Relaxed structures from a DFT study of the Si adatom on Si-terminated ThSi2-type LaSi2(101)

They can include metastable forms and reference structures, such as a clean host or a free molecule. Learned potentials proposed many of the starting structures, and made any amorphous part.

The clean face (5 La and 12 Si atoms), relaxed in r2SCAN with the first 7 atoms held:
17
Lattice="4.3764 0 0 2.1882 7.189 0 0 0 26" pbc="T T F"
La 4.376 6.592 6.5
Si 4.376 1.552 7.187
Si 4.376 3.776 7.898
Si 2.188 4.814 8.229
Si 2.188 7.038 8.94
La 2.188 1.998 9.627
La 4.376 5.26 10.669
Si 4.376 0.283 11.305
Si 4.376 2.507 12.06
Si 2.188 3.504 12.422
Si 2.188 5.728 13.051
La 2.188 0.69 13.629
La 4.376 4.009 14.947
Si 2.188 6.122 15.486
Si 4.376 1.184 15.942
Si 2.188 1.978 16.601
Si 4.376 6.766 16.643

A slab (25 La and 60 Si atoms), relaxed in r2SCAN with the first 35 atoms held:
85
Lattice="10.941 -7.189 0 10.941 7.189 0 0 0 26" pbc="T T F"
La 2.188 -0.597 6.5
La 6.565 -0.597 6.5
La 10.941 -0.597 6.5
La 15.317 -0.597 6.5
La 19.694 -0.597 6.5
Si 10.941 -5.637 7.187
Si 4.376 1.552 7.187
Si 8.753 1.552 7.187
Si 13.129 1.552 7.187
Si 17.506 1.552 7.187
Si 6.565 -3.413 7.898
Si 10.941 -3.413 7.898
Si 15.317 -3.413 7.898
Si 8.753 3.776 7.898
Si 13.129 3.776 7.898
Si 4.376 -2.376 8.229
Si 8.753 -2.376 8.229
Si 13.129 -2.376 8.229
Si 17.506 -2.376 8.229
Si 10.941 4.814 8.229
Si 4.376 -0.151 8.94
Si 8.753 -0.151 8.94
Si 13.129 -0.151 8.94
Si 17.506 -0.151 8.94
Si 10.941 7.038 8.94
La 8.753 -5.191 9.627
La 13.129 -5.191 9.627
La 6.565 1.998 9.627
La 10.941 1.998 9.627
La 15.317 1.998 9.627
La 6.565 -1.929 10.669
La 10.941 -1.929 10.669
La 15.317 -1.929 10.669
La 8.753 5.26 10.669
La 13.129 5.26 10.669
Si 10.941 -6.906 11.304
Si 4.376 0.283 11.304
Si 8.753 0.283 11.304
Si 13.129 0.283 11.304
Si 17.506 0.283 11.304
Si 10.941 -4.684 12.056
Si 4.376 2.505 12.056
Si 8.753 2.505 12.056
Si 13.129 2.505 12.056
Si 17.506 2.505 12.056
Si 8.753 -3.684 12.423
Si 13.129 -3.684 12.423
Si 6.565 3.505 12.423
Si 10.941 3.505 12.423
Si 15.317 3.505 12.423
Si 4.376 -1.458 13.05
Si 8.753 -1.458 13.05
Si 13.129 -1.458 13.05
Si 17.506 -1.458 13.05
Si 10.941 5.731 13.05
La 2.188 0.695 13.632
La 6.565 0.695 13.632
La 10.941 0.695 13.632
La 15.317 0.695 13.632
La 19.694 0.695 13.632
La 6.565 -3.176 14.932
La 10.941 -3.176 14.932
La 15.317 -3.176 14.932
La 8.753 4.013 14.932
La 13.129 4.013 14.932
Si 4.376 -1.066 15.485
Si 8.753 -1.066 15.485
Si 13.129 -1.066 15.485
Si 17.506 -1.066 15.485
Si 10.941 6.123 15.485
Si 10.941 -5.999 15.936
Si 4.376 1.19 15.936
Si 8.753 1.19 15.936
Si 13.129 1.19 15.936
Si 17.506 1.19 15.936
Si 8.753 -5.223 16.645
Si 13.129 -5.223 16.645
Si 6.565 1.966 16.645
Si 10.941 1.966 16.645
Si 15.317 1.966 16.645
Si 2.188 -0.432 16.653
Si 6.565 -0.432 16.653
Si 10.941 -0.432 16.653
Si 15.317 -0.432 16.653
Si 19.694 -0.432 16.653

A slab (25 La and 61 Si atoms), relaxed in r2SCAN with the first 35 atoms held:
86
Lattice="10.941 -7.189 0 10.941 7.189 0 0 0 26" pbc="T T F"
La 2.188 -0.597 6.5
La 6.565 -0.597 6.5
La 10.941 -0.597 6.5
La 15.317 -0.597 6.5
La 19.694 -0.597 6.5
Si 10.941 -5.637 7.187
Si 4.376 1.552 7.187
Si 8.753 1.552 7.187
Si 13.129 1.552 7.187
Si 17.506 1.552 7.187
Si 6.565 -3.413 7.898
Si 10.941 -3.413 7.898
Si 15.317 -3.413 7.898
Si 8.753 3.776 7.898
Si 13.129 3.776 7.898
Si 4.376 -2.376 8.229
Si 8.753 -2.376 8.229
Si 13.129 -2.376 8.229
Si 17.506 -2.376 8.229
Si 10.941 4.814 8.229
Si 4.376 -0.151 8.94
Si 8.753 -0.151 8.94
Si 13.129 -0.151 8.94
Si 17.506 -0.151 8.94
Si 10.941 7.038 8.94
La 8.753 -5.191 9.627
La 13.129 -5.191 9.627
La 6.565 1.998 9.627
La 10.941 1.998 9.627
La 15.317 1.998 9.627
La 6.565 -1.929 10.669
La 10.941 -1.929 10.669
La 15.317 -1.929 10.669
La 8.753 5.26 10.669
La 13.129 5.26 10.669
Si 10.94 -6.899 11.302
Si 4.379 0.28 11.308
Si 8.742 0.269 11.318
Si 13.143 0.29 11.303
Si 17.504 0.288 11.31
Si 8.742 2.499 12.037
Si 10.942 -4.677 12.063
Si 4.386 2.497 12.059
Si 13.138 2.5 12.066
Si 17.508 2.507 12.062
Si 8.751 -3.675 12.425
Si 13.141 -3.69 12.418
Si 6.567 3.499 12.426
Si 10.936 3.508 12.379
Si 15.326 3.506 12.414
Si 13.14 -1.458 13.033
Si 17.497 -1.458 13.037
Si 10.935 5.722 13.039
Si 4.381 -1.463 13.054
Si 8.771 -1.459 13.107
La 2.188 0.692 13.641
La 10.963 0.713 13.602
La 19.687 0.697 13.643
La 6.57 0.694 13.672
La 15.31 0.71 13.676
La 6.564 -3.181 14.931
La 10.948 -3.18 14.892
La 15.337 -3.192 14.935
La 8.786 3.988 14.881
La 13.087 3.995 14.889
Si 13.185 -1.071 15.422
Si 4.322 -1.113 15.493
Si 17.566 -1.108 15.467
Si 10.95 6.11 15.471
Si 8.699 -1.077 15.596
Si 10.943 -6.007 15.929
Si 4.358 1.157 15.92
Si 17.537 1.156 15.906
Si 8.66 1.188 15.961
Si 13.199 1.166 16.127
Si 10.873 2.068 16.442
Si 10.989 -0.4 16.525
Si 8.769 -5.262 16.701
Si 13.127 -5.258 16.694
Si 2.163 -0.462 16.666
Si 6.43 -0.477 16.684
Si 15.473 -0.472 16.685
Si 19.745 -0.469 16.661
Si 6.485 1.914 16.766
Si 15.459 1.927 16.777
Si 12.008 0.927 18.245

A slab (25 La and 61 Si atoms), relaxed in r2SCAN with the first 35 atoms held:
86
Lattice="10.941 -7.189 0 10.941 7.189 0 0 0 26" pbc="T T F"
La 2.188 -0.597 6.5
La 6.565 -0.597 6.5
La 10.941 -0.597 6.5
La 15.317 -0.597 6.5
La 19.694 -0.597 6.5
Si 10.941 -5.637 7.187
Si 4.376 1.552 7.187
Si 8.753 1.552 7.187
Si 13.129 1.552 7.187
Si 17.506 1.552 7.187
Si 6.565 -3.413 7.898
Si 10.941 -3.413 7.898
Si 15.317 -3.413 7.898
Si 8.753 3.776 7.898
Si 13.129 3.776 7.898
Si 4.376 -2.376 8.229
Si 8.753 -2.376 8.229
Si 13.129 -2.376 8.229
Si 17.506 -2.376 8.229
Si 10.941 4.814 8.229
Si 4.376 -0.151 8.94
Si 8.753 -0.151 8.94
Si 13.129 -0.151 8.94
Si 17.506 -0.151 8.94
Si 10.941 7.038 8.94
La 8.753 -5.191 9.627
La 13.129 -5.191 9.627
La 6.565 1.998 9.627
La 10.941 1.998 9.627
La 15.317 1.998 9.627
La 6.565 -1.929 10.669
La 10.941 -1.929 10.669
La 15.317 -1.929 10.669
La 8.753 5.26 10.669
La 13.129 5.26 10.669
Si 10.941 -6.92 11.293
Si 4.378 0.289 11.301
Si 8.754 0.289 11.305
Si 13.128 0.289 11.305
Si 17.504 0.289 11.301
Si 10.941 -4.706 12.023
Si 4.374 2.502 12.07
Si 8.755 2.498 12.084
Si 13.127 2.498 12.084
Si 17.508 2.502 12.07
Si 8.754 -3.681 12.406
Si 13.128 -3.681 12.406
Si 6.552 3.519 12.412
Si 10.941 3.515 12.386
Si 15.33 3.519 12.412
Si 4.391 -1.441 13.034
Si 17.491 -1.441 13.035
Si 10.941 5.728 13.047
Si 8.77 -1.451 13.058
Si 13.112 -1.451 13.058
La 2.196 0.7 13.625
La 6.575 0.704 13.632
La 15.307 0.704 13.631
La 19.686 0.7 13.626
La 10.941 0.708 13.672
La 10.941 -3.254 14.849
La 8.712 4.029 14.901
La 13.17 4.029 14.901
La 6.556 -3.183 14.954
La 15.326 -3.183 14.954
Si 8.759 -1.019 15.435
Si 13.123 -1.019 15.436
Si 4.394 -1.037 15.465
Si 17.488 -1.037 15.466
Si 10.941 6.115 15.461
Si 10.941 -6.023 15.963
Si 4.405 1.203 16.009
Si 17.477 1.203 16.008
Si 10.941 2.545 16.324
Si 9.008 1.141 16.396
Si 12.874 1.142 16.396
Si 6.664 1.976 16.544
Si 15.218 1.977 16.543
Si 8.76 -5.216 16.622
Si 13.121 -5.215 16.619
Si 10.941 -0.955 16.619
Si 2.192 -0.43 16.645
Si 19.689 -0.431 16.646
Si 6.516 -0.417 16.654
Si 15.366 -0.417 16.654
Si 10.942 0.877 18.113

A slab (25 La and 61 Si atoms), relaxed in r2SCAN with the first 35 atoms held:
86
Lattice="10.941 -7.189 0 10.941 7.189 0 0 0 26" pbc="T T F"
La 2.188 -0.597 6.5
La 6.565 -0.597 6.5
La 10.941 -0.597 6.5
La 15.317 -0.597 6.5
La 19.694 -0.597 6.5
Si 10.941 -5.637 7.187
Si 4.376 1.552 7.187
Si 8.753 1.552 7.187
Si 13.129 1.552 7.187
Si 17.506 1.552 7.187
Si 6.565 -3.413 7.898
Si 10.941 -3.413 7.898
Si 15.317 -3.413 7.898
Si 8.753 3.776 7.898
Si 13.129 3.776 7.898
Si 4.376 -2.376 8.229
Si 8.753 -2.376 8.229
Si 13.129 -2.376 8.229
Si 17.506 -2.376 8.229
Si 10.941 4.814 8.229
Si 4.376 -0.151 8.94
Si 8.753 -0.151 8.94
Si 13.129 -0.151 8.94
Si 17.506 -0.151 8.94
Si 10.941 7.038 8.94
La 8.753 -5.191 9.627
La 13.129 -5.191 9.627
La 6.565 1.998 9.627
La 10.941 1.998 9.627
La 15.317 1.998 9.627
La 6.565 -1.929 10.669
La 10.941 -1.929 10.669
La 15.317 -1.929 10.669
La 8.753 5.26 10.669
La 13.129 5.26 10.669
Si 10.959 -6.903 11.322
Si 4.376 0.283 11.337
Si 8.735 0.286 11.322
Si 13.113 0.26 11.295
Si 17.522 0.26 11.295
Si 13.128 2.48 11.999
Si 17.506 2.48 11.999
Si 10.938 -4.682 12.068
Si 4.376 2.485 12.135
Si 8.756 2.507 12.067
Si 13.126 -3.683 12.406
Si 8.734 -3.649 12.391
Si 6.568 3.506 12.405
Si 10.96 3.54 12.391
Si 15.317 3.489 12.358
Si 4.376 -1.479 13.097
Si 13.108 -1.464 13.052
Si 17.526 -1.464 13.052
Si 8.697 -1.414 13.068
Si 10.997 5.775 13.068
La 15.317 0.673 13.582
La 10.9 0.738 13.652
La 19.734 0.738 13.652
La 2.197 0.737 13.786
La 6.556 0.737 13.785
La 6.54 -3.298 14.78
La 10.845 -3.01 14.841
La 13.155 3.892 14.78
La 8.849 4.179 14.841
La 15.317 -3.208 14.984
Si 4.376 -1.094 15.397
Si 13.164 -1.089 15.463
Si 17.471 -1.089 15.463
Si 8.608 -0.999 15.591
Si 11.086 6.19 15.591
Si 13.097 1.159 15.912
Si 17.537 1.159 15.912
Si 10.91 -5.9 16.058
Si 8.784 1.289 16.058
Si 15.317 1.953 16.54
Si 12.726 -4.491 16.61
Si 10.978 -0.477 16.62
Si 15.318 -0.453 16.589
Si 19.657 -0.477 16.62
Si 6.967 2.698 16.609
Si 2.374 -1.101 16.738
Si 6.379 -1.101 16.738
Si 8.724 -5.292 16.806
Si 10.969 1.896 16.806
Si 3.221 1.026 16.91
Si 5.531 1.025 16.908

A slab (25 La and 61 Si atoms), relaxed in r2SCAN with the first 35 atoms held:
86
Lattice="10.941 -7.189 0 10.941 7.189 0 0 0 26" pbc="T T F"
La 2.188 -0.597 6.5
La 6.565 -0.597 6.5
La 10.941 -0.597 6.5
La 15.317 -0.597 6.5
La 19.694 -0.597 6.5
Si 10.941 -5.637 7.187
Si 4.376 1.552 7.187
Si 8.753 1.552 7.187
Si 13.129 1.552 7.187
Si 17.506 1.552 7.187
Si 6.565 -3.413 7.898
Si 10.941 -3.413 7.898
Si 15.317 -3.413 7.898
Si 8.753 3.776 7.898
Si 13.129 3.776 7.898
Si 4.376 -2.376 8.229
Si 8.753 -2.376 8.229
Si 13.129 -2.376 8.229
Si 17.506 -2.376 8.229
Si 10.941 4.814 8.229
Si 4.376 -0.151 8.94
Si 8.753 -0.151 8.94
Si 13.129 -0.151 8.94
Si 17.506 -0.151 8.94
Si 10.941 7.038 8.94
La 8.753 -5.191 9.627
La 13.129 -5.191 9.627
La 6.565 1.998 9.627
La 10.941 1.998 9.627
La 15.317 1.998 9.627
La 6.565 -1.929 10.669
La 10.941 -1.929 10.669
La 15.317 -1.929 10.669
La 8.753 5.26 10.669
La 13.129 5.26 10.669
Si 10.938 -6.923 11.297
Si 4.382 0.272 11.305
Si 8.77 0.285 11.332
Si 13.108 0.295 11.324
Si 17.499 0.297 11.299
Si 10.938 -4.701 12.002
Si 4.372 2.498 12.032
Si 17.519 2.515 12.046
Si 8.755 2.501 12.068
Si 13.124 2.488 12.136
Si 13.12 -3.693 12.384
Si 8.759 -3.646 12.383
Si 6.549 3.516 12.396
Si 10.934 3.502 12.414
Si 15.325 3.488 12.398
Si 4.386 -1.478 13.04
Si 13.126 -1.461 13.029
Si 17.475 -1.434 13.012
Si 8.805 -1.411 13.087
Si 10.937 5.727 13.051
La 2.187 0.683 13.616
La 19.673 0.727 13.625
La 6.577 0.73 13.682
La 15.344 0.706 13.694
La 10.961 0.764 13.891
La 10.907 -3.305 14.792
La 15.288 -3.24 14.803
La 6.639 -3.075 14.838
La 8.691 4.155 14.798
La 13.105 3.968 14.968
Si 13.092 -1.182 15.373
Si 4.34 -1.126 15.453
Si 17.446 -1.012 15.473
Si 10.956 6.111 15.477
Si 8.819 -0.991 15.571
Si 4.383 1.141 15.876
Si 17.574 1.284 15.898
Si 10.97 -6.027 15.955
Si 8.607 1.305 16.076
Si 13.781 0.918 16.297
Si 2.211 -0.485 16.627
Si 15.587 2.402 16.558
Si 13.182 -5.277 16.67
Si 8.815 -5.199 16.674
Si 11.014 -1.092 16.68
Si 6.521 -0.543 16.651
Si 19.746 -0.412 16.651
Si 10.394 2.703 16.691
Si 6.445 1.819 16.935
Si 15.898 0.045 17.253
Si 11.7 0.998 17.295

A slab (25 La and 61 Si atoms), relaxed in r2SCAN with the first 35 atoms held:
86
Lattice="10.941 -7.189 0 10.941 7.189 0 0 0 26" pbc="T T F"
La 2.188 -0.597 6.5
La 6.565 -0.597 6.5
La 10.941 -0.597 6.5
La 15.317 -0.597 6.5
La 19.694 -0.597 6.5
Si 10.941 -5.637 7.187
Si 4.376 1.552 7.187
Si 8.753 1.552 7.187
Si 13.129 1.552 7.187
Si 17.506 1.552 7.187
Si 6.565 -3.413 7.898
Si 10.941 -3.413 7.898
Si 15.317 -3.413 7.898
Si 8.753 3.776 7.898
Si 13.129 3.776 7.898
Si 4.376 -2.376 8.229
Si 8.753 -2.376 8.229
Si 13.129 -2.376 8.229
Si 17.506 -2.376 8.229
Si 10.941 4.814 8.229
Si 4.376 -0.151 8.94
Si 8.753 -0.151 8.94
Si 13.129 -0.151 8.94
Si 17.506 -0.151 8.94
Si 10.941 7.038 8.94
La 8.753 -5.191 9.627
La 13.129 -5.191 9.627
La 6.565 1.998 9.627
La 10.941 1.998 9.627
La 15.317 1.998 9.627
La 6.565 -1.929 10.669
La 10.941 -1.929 10.669
La 15.317 -1.929 10.669
La 8.753 5.26 10.669
La 13.129 5.26 10.669
Si 10.943 -6.903 11.306
Si 4.374 0.285 11.306
Si 8.749 0.279 11.305
Si 13.129 0.265 11.314
Si 17.509 0.279 11.305
Si 10.93 -4.683 12.063
Si 4.387 2.506 12.063
Si 8.771 2.498 12.055
Si 13.129 2.492 12.066
Si 17.488 2.498 12.055
Si 8.724 -3.684 12.41
Si 13.129 -3.686 12.397
Si 6.594 3.505 12.41
Si 10.946 3.502 12.428
Si 15.312 3.502 12.428
Si 4.372 -1.458 13.053
Si 8.744 -1.457 13.051
Si 13.129 -1.493 13.117
Si 17.514 -1.457 13.051
Si 10.945 5.731 13.052
La 2.188 0.7 13.627
La 6.557 0.702 13.64
La 10.949 0.676 13.648
La 15.309 0.676 13.649
La 19.701 0.702 13.64
La 6.542 -3.166 14.933
La 10.869 -3.18 14.92
La 15.389 -3.179 14.919
La 8.776 4.023 14.933
La 13.128 3.981 14.912
Si 8.699 -1.062 15.486
Si 17.56 -1.063 15.486
Si 4.337 -1.029 15.497
Si 10.98 6.161 15.496
Si 13.127 -1.138 15.564
Si 8.773 1.2 15.906
Si 17.484 1.2 15.906
Si 10.919 -5.98 16.016
Si 13.13 1.131 15.978
Si 4.4 1.208 16.015
Si 13.13 -5.054 16.39
Si 8.719 -5.207 16.645
Si 6.597 1.982 16.647
Si 15.436 -0.451 16.697
Si 6.541 -0.42 16.669
Si 10.82 -0.448 16.698
Si 19.716 -0.42 16.669
Si 10.953 1.95 16.657
Si 15.306 1.947 16.664
Si 2.186 -0.299 16.761
Si 13.13 -2.863 17.331

A slab (25 La and 61 Si atoms), relaxed in r2SCAN with the first 35 atoms held:
86
Lattice="10.941 -7.189 0 10.941 7.189 0 0 0 26" pbc="T T F"
La 2.188 -0.597 6.5
La 6.565 -0.597 6.5
La 10.941 -0.597 6.5
La 15.317 -0.597 6.5
La 19.694 -0.597 6.5
Si 10.941 -5.637 7.187
Si 4.376 1.552 7.187
Si 8.753 1.552 7.187
Si 13.129 1.552 7.187
Si 17.506 1.552 7.187
Si 6.565 -3.413 7.898
Si 10.941 -3.413 7.898
Si 15.317 -3.413 7.898
Si 8.753 3.776 7.898
Si 13.129 3.776 7.898
Si 4.376 -2.376 8.229
Si 8.753 -2.376 8.229
Si 13.129 -2.376 8.229
Si 17.506 -2.376 8.229
Si 10.941 4.814 8.229
Si 4.376 -0.151 8.94
Si 8.753 -0.151 8.94
Si 13.129 -0.151 8.94
Si 17.506 -0.151 8.94
Si 10.941 7.038 8.94
La 8.753 -5.191 9.627
La 13.129 -5.191 9.627
La 6.565 1.998 9.627
La 10.941 1.998 9.627
La 15.317 1.998 9.627
La 6.565 -1.929 10.669
La 10.941 -1.929 10.669
La 15.317 -1.929 10.669
La 8.753 5.26 10.669
La 13.129 5.26 10.669
Si 10.955 -6.923 11.338
Si 4.36 0.278 11.343
Si 8.744 0.303 11.296
Si 13.132 0.277 11.293
Si 17.508 0.27 11.308
Si 13.129 2.498 12.018
Si 17.499 2.49 12.038
Si 10.947 -4.708 12.062
Si 4.374 2.491 12.091
Si 8.766 2.522 12.056
Si 8.739 -3.688 12.382
Si 13.123 -3.692 12.399
Si 6.57 3.499 12.416
Si 15.322 3.511 12.402
Si 10.95 3.55 12.397
Si 13.124 -1.46 13.027
Si 17.517 -1.471 13.049
Si 8.72 -1.449 12.989
Si 4.389 -1.457 13.092
Si 10.989 5.77 13.123
La 10.932 0.727 13.596
La 15.323 0.693 13.618
La 6.592 0.725 13.691
La 19.691 0.718 13.688
La 2.228 0.767 13.929
La 10.896 -3.061 14.75
La 13.137 3.929 14.815
La 6.585 -3.212 14.871
La 15.226 -3.155 14.874
La 8.84 4.077 14.888
Si 8.774 -1.076 15.413
Si 4.433 -1.162 15.505
Si 17.437 -1.16 15.482
Si 13.1 -1.067 15.461
Si 10.985 6.185 15.602
Si 17.482 1.114 15.896
Si 8.773 1.19 15.896
Si 13.137 1.176 15.926
Si 10.755 -5.889 16.088
Si 4.766 1.149 16.057
Si 15.26 -0.497 16.616
Si 10.893 -0.432 16.608
Si 10.941 1.967 16.611
Si 12.477 -4.457 16.73
Si 2.238 -1.074 16.727
Si 6.605 -0.66 16.664
Si 19.593 -0.552 16.656
Si 15.329 1.892 16.706
Si 8.588 -5.375 16.93
Si 6.814 1.651 17.183
Si 2.851 1.032 17.335

A slab (25 La and 61 Si atoms), relaxed in r2SCAN with the first 35 atoms held:
86
Lattice="10.941 -7.189 0 10.941 7.189 0 0 0 26" pbc="T T F"
La 2.188 -0.597 6.5
La 6.565 -0.597 6.5
La 10.941 -0.597 6.5
La 15.317 -0.597 6.5
La 19.694 -0.597 6.5
Si 10.941 -5.637 7.187
Si 4.376 1.552 7.187
Si 8.753 1.552 7.187
Si 13.129 1.552 7.187
Si 17.506 1.552 7.187
Si 6.565 -3.413 7.898
Si 10.941 -3.413 7.898
Si 15.317 -3.413 7.898
Si 8.753 3.776 7.898
Si 13.129 3.776 7.898
Si 4.376 -2.376 8.229
Si 8.753 -2.376 8.229
Si 13.129 -2.376 8.229
Si 17.506 -2.376 8.229
Si 10.941 4.814 8.229
Si 4.376 -0.151 8.94
Si 8.753 -0.151 8.94
Si 13.129 -0.151 8.94
Si 17.506 -0.151 8.94
Si 10.941 7.038 8.94
La 8.753 -5.191 9.627
La 13.129 -5.191 9.627
La 6.565 1.998 9.627
La 10.941 1.998 9.627
La 15.317 1.998 9.627
La 6.565 -1.929 10.669
La 10.941 -1.929 10.669
La 15.317 -1.929 10.669
La 8.753 5.26 10.669
La 13.129 5.26 10.669
Si 10.955 -6.923 11.338
Si 4.36 0.278 11.342
Si 8.744 0.303 11.296
Si 13.132 0.277 11.293
Si 17.509 0.27 11.308
Si 13.129 2.497 12.018
Si 17.5 2.489 12.038
Si 10.947 -4.708 12.062
Si 4.373 2.491 12.091
Si 8.766 2.522 12.056
Si 8.739 -3.688 12.382
Si 13.123 -3.692 12.4
Si 6.57 3.499 12.416
Si 15.323 3.511 12.401
Si 10.95 3.55 12.397
Si 13.124 -1.46 13.027
Si 17.518 -1.471 13.049
Si 8.72 -1.449 12.989
Si 4.389 -1.458 13.091
Si 10.989 5.77 13.123
La 10.932 0.727 13.597
La 15.323 0.692 13.618
La 6.592 0.725 13.691
La 19.692 0.718 13.688
La 2.229 0.767 13.93
La 10.896 -3.061 14.751
La 13.139 3.929 14.815
La 6.584 -3.213 14.872
La 15.226 -3.154 14.874
La 8.839 4.077 14.888
Si 8.772 -1.077 15.413
Si 4.432 -1.162 15.504
Si 17.435 -1.159 15.482
Si 13.101 -1.066 15.461
Si 10.985 6.184 15.602
Si 17.484 1.114 15.896
Si 8.772 1.19 15.896
Si 13.135 1.176 15.927
Si 10.756 -5.89 16.087
Si 4.766 1.149 16.057
Si 15.258 -0.494 16.616
Si 10.892 -0.432 16.608
Si 10.939 1.966 16.614
Si 12.48 -4.459 16.727
Si 2.238 -1.075 16.726
Si 6.604 -0.66 16.665
Si 19.59 -0.552 16.656
Si 15.329 1.895 16.699
Si 8.589 -5.375 16.929
Si 6.814 1.651 17.183
Si 2.853 1.03 17.339

A slab (25 La and 61 Si atoms), relaxed in r2SCAN with the first 35 atoms held:
86
Lattice="10.941 -7.189 0 10.941 7.189 0 0 0 26" pbc="T T F"
La 2.188 -0.597 6.5
La 6.565 -0.597 6.5
La 10.941 -0.597 6.5
La 15.317 -0.597 6.5
La 19.694 -0.597 6.5
Si 10.941 -5.637 7.187
Si 4.376 1.552 7.187
Si 8.753 1.552 7.187
Si 13.129 1.552 7.187
Si 17.506 1.552 7.187
Si 6.565 -3.413 7.898
Si 10.941 -3.413 7.898
Si 15.317 -3.413 7.898
Si 8.753 3.776 7.898
Si 13.129 3.776 7.898
Si 4.376 -2.376 8.229
Si 8.753 -2.376 8.229
Si 13.129 -2.376 8.229
Si 17.506 -2.376 8.229
Si 10.941 4.814 8.229
Si 4.376 -0.151 8.94
Si 8.753 -0.151 8.94
Si 13.129 -0.151 8.94
Si 17.506 -0.151 8.94
Si 10.941 7.038 8.94
La 8.753 -5.191 9.627
La 13.129 -5.191 9.627
La 6.565 1.998 9.627
La 10.941 1.998 9.627
La 15.317 1.998 9.627
La 6.565 -1.929 10.669
La 10.941 -1.929 10.669
La 15.317 -1.929 10.669
La 8.753 5.26 10.669
La 13.129 5.26 10.669
Si 10.945 -6.911 11.306
Si 4.37 0.277 11.306
Si 8.756 0.272 11.32
Si 13.126 0.307 11.295
Si 17.511 0.271 11.321
Si 8.746 2.502 12.048
Si 10.931 -4.695 12.053
Si 4.386 2.494 12.054
Si 13.13 2.518 12.051
Si 17.514 2.505 12.052
Si 8.749 -3.672 12.42
Si 13.129 -3.736 12.42
Si 6.571 3.519 12.406
Si 10.931 3.495 12.421
Si 15.329 3.509 12.407
Si 13.127 -1.495 12.939
Si 10.93 5.724 13.048
Si 4.38 -1.458 13.058
Si 8.781 -1.455 13.099
Si 17.477 -1.459 13.109
La 6.56 0.694 13.611
La 19.702 0.697 13.623
La 2.183 0.685 13.667
La 10.966 0.71 13.684
La 15.295 0.723 13.655
La 6.609 -3.159 14.917
La 10.924 -3.183 14.894
La 15.358 -3.208 14.889
La 8.665 4.034 14.907
La 13.14 4.083 14.87
Si 13.184 -0.983 15.223
Si 4.422 -1.065 15.501
Si 8.782 -1.056 15.542
Si 10.894 6.103 15.482
Si 17.457 -1.051 15.587
Si 8.812 1.214 15.931
Si 17.494 1.221 15.94
Si 13.109 1.283 15.857
Si 10.982 -6.011 15.954
Si 4.32 1.191 15.996
Si 6.574 1.995 16.516
Si 8.772 -5.204 16.583
Si 2.178 -0.539 16.614
Si 6.609 -0.407 16.623
Si 19.685 -0.414 16.643
Si 11.309 -0.551 16.733
Si 15.156 -0.465 16.661
Si 15.264 1.903 16.794
Si 13.107 -5.36 16.901
Si 11.007 1.803 16.918
Si 13.28 -2.004 17.375

A slab (25 La and 61 Si atoms), relaxed in r2SCAN with the first 35 atoms held:
86
Lattice="10.941 -7.189 0 10.941 7.189 0 0 0 26" pbc="T T F"
La 2.188 -0.597 6.5
La 6.565 -0.597 6.5
La 10.941 -0.597 6.5
La 15.317 -0.597 6.5
La 19.694 -0.597 6.5
Si 10.941 -5.637 7.187
Si 4.376 1.552 7.187
Si 8.753 1.552 7.187
Si 13.129 1.552 7.187
Si 17.506 1.552 7.187
Si 6.565 -3.413 7.898
Si 10.941 -3.413 7.898
Si 15.317 -3.413 7.898
Si 8.753 3.776 7.898
Si 13.129 3.776 7.898
Si 4.376 -2.376 8.229
Si 8.753 -2.376 8.229
Si 13.129 -2.376 8.229
Si 17.506 -2.376 8.229
Si 10.941 4.814 8.229
Si 4.376 -0.151 8.94
Si 8.753 -0.151 8.94
Si 13.129 -0.151 8.94
Si 17.506 -0.151 8.94
Si 10.941 7.038 8.94
La 8.753 -5.191 9.627
La 13.129 -5.191 9.627
La 6.565 1.998 9.627
La 10.941 1.998 9.627
La 15.317 1.998 9.627
La 6.565 -1.929 10.669
La 10.941 -1.929 10.669
La 15.317 -1.929 10.669
La 8.753 5.26 10.669
La 13.129 5.26 10.669
Si 10.943 -6.918 11.322
Si 4.382 0.277 11.306
Si 8.747 0.277 11.306
Si 13.129 0.271 11.322
Si 17.505 0.309 11.294
Si 10.949 -4.685 12.05
Si 13.122 2.503 12.049
Si 4.366 2.494 12.052
Si 8.764 2.493 12.052
Si 17.506 2.519 12.051
Si 8.765 -3.684 12.411
Si 13.124 -3.671 12.414
Si 6.565 3.452 12.421
Si 10.947 3.519 12.41
Si 15.306 3.501 12.416
Si 17.505 -1.494 12.933
Si 4.368 -1.463 13.053
Si 8.759 -1.461 13.056
Si 13.159 -1.457 13.107
Si 10.911 5.731 13.11
La 2.196 0.696 13.618
La 10.934 0.695 13.615
La 6.563 0.686 13.671
La 15.342 0.716 13.674
La 19.669 0.72 13.666
La 11.007 -3.155 14.911
La 15.292 -3.192 14.888
La 6.568 -3.106 14.864
La 8.785 3.99 14.887
La 13.051 4.035 14.907
Si 17.521 -0.982 15.217
Si 4.328 -1.082 15.49
Si 8.802 -1.076 15.495
Si 13.174 -1.055 15.565
Si 10.891 6.136 15.578
Si 10.909 -5.969 15.931
Si 13.174 1.219 15.929
Si 17.5 1.283 15.86
Si 4.426 1.18 15.972
Si 8.697 1.184 15.984
Si 10.94 1.988 16.54
Si 13.138 -5.203 16.559
Si 6.564 -0.554 16.611
Si 2.167 -0.414 16.634
Si 10.976 -0.412 16.628
Si 15.606 -0.534 16.698
Si 19.463 -0.51 16.679
Si 8.693 -5.338 16.856
Si 6.558 1.81 16.931
Si 15.381 1.822 16.892
Si 17.547 -2.026 17.358
